Relaxed structures from a DFT study of CC(O)CHC(C)O adsorbed on Mo(111)

They can include metastable forms and reference structures, such as a clean host or a free molecule. Learned potentials proposed many of the starting structures, and made any amorphous part.

A slab (C5HMo84O2), relaxed in rev-vdW-DF2 with the first 42 atoms held:
92
Lattice="11.7814 0 0 -5.8907 10.203 0 0 0 25" pbc="T T F"
Mo 9.257 0.486 6
Mo 1.683 1.943 6
Mo 5.891 3.401 6
Mo -1.683 4.859 6
Mo 2.525 6.316 6
Mo 6.732 7.774 6
Mo -0.841 9.231 6
Mo 6.732 0.972 6.909
Mo -0.841 2.429 6.909
Mo 3.366 3.887 6.909
Mo 7.574 5.344 6.909
Mo 0 6.802 6.909
Mo 4.208 8.26 6.909
Mo -3.366 9.717 6.909
Mo 0 0 7.818
Mo 4.208 1.458 7.818
Mo 8.415 2.915 7.818
Mo 0.842 4.373 7.818
Mo 5.049 5.83 7.818
Mo -2.525 7.288 7.818
Mo 1.683 8.745 7.818
Mo 9.257 0.486 8.727
Mo 1.683 1.943 8.727
Mo 5.891 3.401 8.727
Mo -1.683 4.859 8.727
Mo 2.525 6.316 8.727
Mo 6.732 7.774 8.727
Mo -0.841 9.231 8.727
Mo 6.732 0.972 9.636
Mo -0.841 2.429 9.636
Mo 3.366 3.887 9.636
Mo 7.574 5.344 9.636
Mo 0 6.802 9.636
Mo 4.208 8.26 9.636
Mo -3.366 9.717 9.636
Mo 0 0 10.545
Mo 4.208 1.458 10.545
Mo 8.415 2.915 10.545
Mo 0.842 4.373 10.545
Mo 5.049 5.83 10.545
Mo -2.525 7.288 10.545
Mo 1.683 8.745 10.545
Mo -1.688 4.853 11.45
Mo 9.257 0.493 11.47
Mo 1.681 1.934 11.456
Mo 5.883 3.393 11.462
Mo 2.525 6.321 11.459
Mo 6.741 7.778 11.46
Mo -0.847 9.232 11.472
Mo 6.726 0.961 12.412
Mo -0.839 2.427 12.4
Mo 3.364 3.887 12.38
Mo 7.579 5.324 12.371
Mo 0.002 6.807 12.389
Mo 4.207 8.261 12.39
Mo -3.37 9.715 12.395
Mo 0.835 4.365 13.223
Mo 11.765 0.01 13.309
Mo 4.176 1.465 13.327
Mo 8.426 2.896 13.308
Mo 5.053 5.832 13.278
Mo -2.501 7.266 13.318
Mo 1.674 8.755 13.298
Mo 1.64 1.963 14.235
Mo 5.873 3.361 14.24
Mo -1.646 4.814 14.226
Mo 2.515 6.306 14.238
Mo 6.74 7.758 14.24
Mo 9.255 0.505 14.282
Mo -0.876 9.247 14.283
Mo 6.699 0.963 15.048
Mo 7.538 5.309 14.983
Mo 4.218 8.243 15.003
Mo -3.395 9.662 15.027
Mo 3.443 3.973 15.08
Mo 0.062 6.905 15.087
Mo -0.951 2.305 15.234
Mo 4.046 1.5 15.785
Mo 8.332 2.99 15.795
Mo 0.884 4.427 15.757
Mo 5.093 5.864 15.765
Mo -2.488 7.127 15.779
Mo 1.714 8.783 15.764
Mo -5.815 10.123 15.795
C 2.181 2.715 16.363
C -0.993 5.464 16.353
O 0.144 1.557 17.097
O -1.848 3.286 17.098
C 0.98 2.626 17.179
C -0.91 4.267 17.178
C 0.396 3.864 17.763
H 0.998 4.558 18.357

A slab (C5HMo84O2), relaxed in rev-vdW-DF2 with the first 42 atoms held:
92
Lattice="11.7814 0 0 -5.8907 10.203 0 0 0 25" pbc="T T F"
Mo 9.257 0.486 6
Mo 1.683 1.943 6
Mo 5.891 3.401 6
Mo -1.683 4.859 6
Mo 2.525 6.316 6
Mo 6.732 7.774 6
Mo -0.841 9.231 6
Mo 6.732 0.972 6.909
Mo -0.841 2.429 6.909
Mo 3.366 3.887 6.909
Mo 7.574 5.344 6.909
Mo 0 6.802 6.909
Mo 4.208 8.26 6.909
Mo -3.366 9.717 6.909
Mo 0 0 7.818
Mo 4.208 1.458 7.818
Mo 8.415 2.915 7.818
Mo 0.842 4.373 7.818
Mo 5.049 5.83 7.818
Mo -2.525 7.288 7.818
Mo 1.683 8.745 7.818
Mo 9.257 0.486 8.727
Mo 1.683 1.943 8.727
Mo 5.891 3.401 8.727
Mo -1.683 4.859 8.727
Mo 2.525 6.316 8.727
Mo 6.732 7.774 8.727
Mo -0.841 9.231 8.727
Mo 6.732 0.972 9.636
Mo -0.841 2.429 9.636
Mo 3.366 3.887 9.636
Mo 7.574 5.344 9.636
Mo 0 6.802 9.636
Mo 4.208 8.26 9.636
Mo -3.366 9.717 9.636
Mo 0 0 10.545
Mo 4.208 1.458 10.545
Mo 8.415 2.915 10.545
Mo 0.842 4.373 10.545
Mo 5.049 5.83 10.545
Mo -2.525 7.288 10.545
Mo 1.683 8.745 10.545
Mo 9.266 0.482 11.459
Mo 1.677 1.949 11.476
Mo 5.888 3.403 11.463
Mo -1.682 4.849 11.451
Mo 2.515 6.308 11.468
Mo 6.726 7.773 11.454
Mo -0.841 9.237 11.461
Mo 6.733 0.968 12.391
Mo -0.843 2.428 12.396
Mo 3.354 3.88 12.417
Mo 7.573 5.344 12.367
Mo 0.001 6.801 12.389
Mo 4.211 8.239 12.386
Mo -3.367 9.729 12.393
Mo -2.532 7.288 13.215
Mo 4.2 1.475 13.3
Mo 8.405 2.904 13.285
Mo 0.814 4.389 13.344
Mo 5.05 5.814 13.29
Mo 1.686 8.738 13.29
Mo -5.871 10.183 13.321
Mo 9.264 0.465 14.244
Mo 5.872 3.422 14.244
Mo -1.71 4.868 14.232
Mo 6.745 7.728 14.242
Mo -0.857 9.218 14.242
Mo 1.644 1.97 14.289
Mo 2.534 6.269 14.267
Mo 6.747 0.963 15.001
Mo -0.887 2.381 15.031
Mo 7.514 5.242 15.046
Mo 4.179 8.214 15.004
Mo 3.346 3.879 15.067
Mo 0.052 6.883 15.1
Mo -3.304 9.84 15.087
Mo -2.53 7.351 15.745
Mo 4.243 1.504 15.769
Mo 8.465 2.871 15.776
Mo 0.653 4.43 15.799
Mo 1.715 8.777 15.766
Mo 5.91 10.071 15.779
Mo 5.089 5.907 15.852
C -1.28 5.645 16.375
C -4.368 8.447 16.371
O 8.375 4.565 17.019
C -2.513 5.59 17.166
C 7.385 7.296 17.26
O 6.325 6.507 17.369
C -3.064 6.823 17.762
H -2.408 7.513 18.303

A slab (C5HMo84O2), relaxed in rev-vdW-DF2 with the first 42 atoms held:
92
Lattice="11.7814 0 0 -5.8907 10.203 0 0 0 25" pbc="T T F"
Mo 9.257 0.486 6
Mo 1.683 1.943 6
Mo 5.891 3.401 6
Mo -1.683 4.859 6
Mo 2.525 6.316 6
Mo 6.732 7.774 6
Mo -0.841 9.231 6
Mo 6.732 0.972 6.909
Mo -0.841 2.429 6.909
Mo 3.366 3.887 6.909
Mo 7.574 5.344 6.909
Mo 0 6.802 6.909
Mo 4.208 8.26 6.909
Mo -3.366 9.717 6.909
Mo 0 0 7.818
Mo 4.208 1.458 7.818
Mo 8.415 2.915 7.818
Mo 0.842 4.373 7.818
Mo 5.049 5.83 7.818
Mo -2.525 7.288 7.818
Mo 1.683 8.745 7.818
Mo 9.257 0.486 8.727
Mo 1.683 1.943 8.727
Mo 5.891 3.401 8.727
Mo -1.683 4.859 8.727
Mo 2.525 6.316 8.727
Mo 6.732 7.774 8.727
Mo -0.841 9.231 8.727
Mo 6.732 0.972 9.636
Mo -0.841 2.429 9.636
Mo 3.366 3.887 9.636
Mo 7.574 5.344 9.636
Mo 0 6.802 9.636
Mo 4.208 8.26 9.636
Mo -3.366 9.717 9.636
Mo 0 0 10.545
Mo 4.208 1.458 10.545
Mo 8.415 2.915 10.545
Mo 0.842 4.373 10.545
Mo 5.049 5.83 10.545
Mo -2.525 7.288 10.545
Mo 1.683 8.745 10.545
Mo -1.696 4.866 11.45
Mo 9.259 0.482 11.461
Mo 1.685 1.942 11.463
Mo 5.887 3.403 11.472
Mo 2.528 6.316 11.466
Mo 6.74 7.764 11.473
Mo -0.845 9.228 11.47
Mo -0.842 2.439 12.321
Mo 6.723 0.971 12.386
Mo 3.364 3.883 12.397
Mo 7.566 5.326 12.399
Mo -0.005 6.8 12.399
Mo 4.219 8.246 12.385
Mo -3.38 9.711 12.401
Mo 11.776 0.006 13.299
Mo 4.198 1.456 13.305
Mo 8.435 2.916 13.276
Mo 0.808 4.374 13.268
Mo 5.056 5.819 13.316
Mo -2.529 7.274 13.318
Mo 1.686 8.747 13.288
Mo 9.238 0.473 14.184
Mo 1.677 1.956 14.214
Mo -1.68 4.845 14.216
Mo 2.51 6.273 14.248
Mo -0.87 9.252 14.241
Mo 5.924 3.384 14.281
Mo 6.745 7.759 14.27
Mo 6.729 0.949 15.008
Mo -0.796 2.354 15.035
Mo 3.328 3.871 15.019
Mo 4.2 8.237 15.004
Mo 7.494 5.316 15.139
Mo 0.066 6.89 15.066
Mo -3.389 9.708 15.051
Mo 4.191 1.469 15.751
Mo 8.498 2.825 15.792
Mo 4.98 5.83 15.777
Mo -2.532 7.295 15.802
Mo 1.702 8.775 15.766
Mo 5.83 10.167 15.919
Mo 0.75 4.34 15.964
C -1.096 5.524 16.18
C -2.165 4.894 16.931
C -0.635 1.552 16.991
O -3.285 5.689 17.076
C -0.762 2.905 17.386
C -2.075 3.609 17.56
O 0.373 3.609 17.737
H 9.097 3.417 18.453

A slab (C5HMo84O2), relaxed in rev-vdW-DF2 with the first 42 atoms held:
92
Lattice="11.7814 0 0 -5.8907 10.203 0 0 0 25" pbc="T T F"
Mo 9.257 0.486 6
Mo 1.683 1.943 6
Mo 5.891 3.401 6
Mo -1.683 4.859 6
Mo 2.525 6.316 6
Mo 6.732 7.774 6
Mo -0.841 9.231 6
Mo 6.732 0.972 6.909
Mo -0.841 2.429 6.909
Mo 3.366 3.887 6.909
Mo 7.574 5.344 6.909
Mo 0 6.802 6.909
Mo 4.208 8.26 6.909
Mo -3.366 9.717 6.909
Mo 0 0 7.818
Mo 4.208 1.458 7.818
Mo 8.415 2.915 7.818
Mo 0.842 4.373 7.818
Mo 5.049 5.83 7.818
Mo -2.525 7.288 7.818
Mo 1.683 8.745 7.818
Mo 9.257 0.486 8.727
Mo 1.683 1.943 8.727
Mo 5.891 3.401 8.727
Mo -1.683 4.859 8.727
Mo 2.525 6.316 8.727
Mo 6.732 7.774 8.727
Mo -0.841 9.231 8.727
Mo 6.732 0.972 9.636
Mo -0.841 2.429 9.636
Mo 3.366 3.887 9.636
Mo 7.574 5.344 9.636
Mo 0 6.802 9.636
Mo 4.208 8.26 9.636
Mo -3.366 9.717 9.636
Mo 0 0 10.545
Mo 4.208 1.458 10.545
Mo 8.415 2.915 10.545
Mo 0.842 4.373 10.545
Mo 5.049 5.83 10.545
Mo -2.525 7.288 10.545
Mo 1.683 8.745 10.545
Mo 5.878 3.409 11.45
Mo 9.259 0.485 11.463
Mo 1.68 1.946 11.472
Mo -1.68 4.859 11.466
Mo 2.532 6.306 11.473
Mo 6.729 7.771 11.47
Mo -0.839 9.228 11.46
Mo 6.732 0.982 12.321
Mo -0.844 2.425 12.397
Mo 3.358 3.869 12.399
Mo 7.569 5.342 12.398
Mo 0.012 6.788 12.384
Mo 4.194 8.253 12.401
Mo -3.375 9.717 12.386
Mo 4.227 1.458 13.276
Mo 8.382 2.917 13.268
Mo 0.849 4.362 13.316
Mo 5.045 5.817 13.318
Mo -2.521 7.29 13.288
Mo 1.678 8.751 13.299
Mo 5.882 10.202 13.306
Mo 9.251 0.499 14.214
Mo 5.894 3.387 14.216
Mo -1.697 4.816 14.248
Mo 6.704 7.794 14.241
Mo -0.86 9.219 14.183
Mo 1.716 1.927 14.281
Mo 2.538 6.302 14.27
Mo 6.778 0.897 15.034
Mo -0.879 2.413 15.019
Mo -0.007 6.78 15.004
Mo -3.369 9.695 15.008
Mo 3.287 3.858 15.139
Mo 7.64 5.434 15.066
Mo 4.185 8.25 15.051
Mo 11.765 0.011 15.751
Mo 4.292 1.367 15.791
Mo 0.773 4.373 15.777
Mo 5.042 5.838 15.802
Mo -2.505 7.318 15.766
Mo 1.622 8.71 15.919
Mo 8.325 2.883 15.963
C 6.478 4.068 16.18
C 5.41 3.437 16.931
C 6.94 0.095 16.991
O 4.289 4.231 17.077
C 6.814 1.449 17.386
C 5.5 2.152 17.558
O 7.949 2.151 17.737
H 4.888 1.96 18.45

A slab (C5HMo84O2), relaxed in rev-vdW-DF2 with the first 42 atoms held:
92
Lattice="11.7814 0 0 -5.8907 10.203 0 0 0 25" pbc="T T F"
Mo 9.257 0.486 6
Mo 1.683 1.943 6
Mo 5.891 3.401 6
Mo -1.683 4.859 6
Mo 2.525 6.316 6
Mo 6.732 7.774 6
Mo -0.841 9.231 6
Mo 6.732 0.972 6.909
Mo -0.841 2.429 6.909
Mo 3.366 3.887 6.909
Mo 7.574 5.344 6.909
Mo 0 6.802 6.909
Mo 4.208 8.26 6.909
Mo -3.366 9.717 6.909
Mo 0 0 7.818
Mo 4.208 1.458 7.818
Mo 8.415 2.915 7.818
Mo 0.842 4.373 7.818
Mo 5.049 5.83 7.818
Mo -2.525 7.288 7.818
Mo 1.683 8.745 7.818
Mo 9.257 0.486 8.727
Mo 1.683 1.943 8.727
Mo 5.891 3.401 8.727
Mo -1.683 4.859 8.727
Mo 2.525 6.316 8.727
Mo 6.732 7.774 8.727
Mo -0.841 9.231 8.727
Mo 6.732 0.972 9.636
Mo -0.841 2.429 9.636
Mo 3.366 3.887 9.636
Mo 7.574 5.344 9.636
Mo 0 6.802 9.636
Mo 4.208 8.26 9.636
Mo -3.366 9.717 9.636
Mo 0 0 10.545
Mo 4.208 1.458 10.545
Mo 8.415 2.915 10.545
Mo 0.842 4.373 10.545
Mo 5.049 5.83 10.545
Mo -2.525 7.288 10.545
Mo 1.683 8.745 10.545
Mo 9.254 0.477 11.464
Mo 1.687 1.946 11.47
Mo 5.892 3.408 11.462
Mo -1.689 4.859 11.472
Mo 2.524 6.315 11.474
Mo 6.735 7.761 11.452
Mo -0.846 9.231 11.469
Mo 6.731 0.973 12.382
Mo -0.839 2.419 12.385
Mo 3.37 3.877 12.393
Mo 7.574 5.344 12.378
Mo -0.004 6.795 12.405
Mo 4.205 8.255 12.402
Mo -3.374 9.712 12.351
Mo 4.202 1.452 13.308
Mo 8.42 2.906 13.289
Mo 0.836 4.372 13.306
Mo 5.054 5.841 13.319
Mo -2.551 7.308 13.308
Mo 1.671 8.733 13.306
Mo 5.904 10.177 13.262
Mo 9.287 0.482 14.244
Mo 1.675 1.933 14.222
Mo 5.899 3.413 14.229
Mo -1.686 4.857 14.242
Mo 6.728 7.813 14.203
Mo -0.836 9.232 14.223
Mo 2.524 6.283 14.251
Mo 6.763 0.971 15
Mo -0.828 2.408 15.005
Mo 3.375 3.898 15.038
Mo -0.037 6.8 15.032
Mo 7.604 5.258 15.051
Mo 4.111 8.277 15.088
Mo -3.314 9.811 15.094
Mo 8.424 2.837 15.761
Mo 0.81 4.361 15.751
Mo 5.094 5.845 15.791
Mo -2.677 7.288 15.82
Mo 1.637 8.739 15.771
Mo 4.287 1.57 15.909
Mo 5.885 10.171 15.938
C 5.904 7.911 16.225
C 3.02 0.541 16.981
O 7.478 6.227 17.041
C 7.085 7.559 16.978
C -3.944 9.917 17.374
C -3.734 8.461 17.535
O 0.721 0.234 17.731
H -3.05 8.095 18.314
